Relaxed crystal structures

AgTeO3 (P21/m), relaxed in r2SCAN+rVV10:
{"group": "P2_1/m", "cell": {"a": 5.432, "b": 7.392, "c": 6.893, "beta": 101.68}, "sites": [["Ag", "2a", 0, 0, 0], ["Ag", "2e", 0.431, 0.25, 0.1751], ["Te", "2c", 0, 0, 0.5], ["Te", "2e", 0.5181, 0.25, 0.6809], ["O", "2e", 0.6694, 0.25, 0.9457], ["O", "2e", 0.8999, 0.25, 0.4352], ["O", "4f", 0.2332, 0.0124, 0.3285], ["O", "4f", 0.2614, 0.0644, 0.7268]]}

Pb2TeSe (R-3m), relaxed in r2SCAN+rVV10:
{"group": "R-3m", "cell": {"a": 4.467, "c": 21.837}, "sites": [["Pb", "6c", 0, 0, 0.2445], ["Te", "3a", 0, 0, 0], ["Se", "3b", 0, 0, 0.5]]}
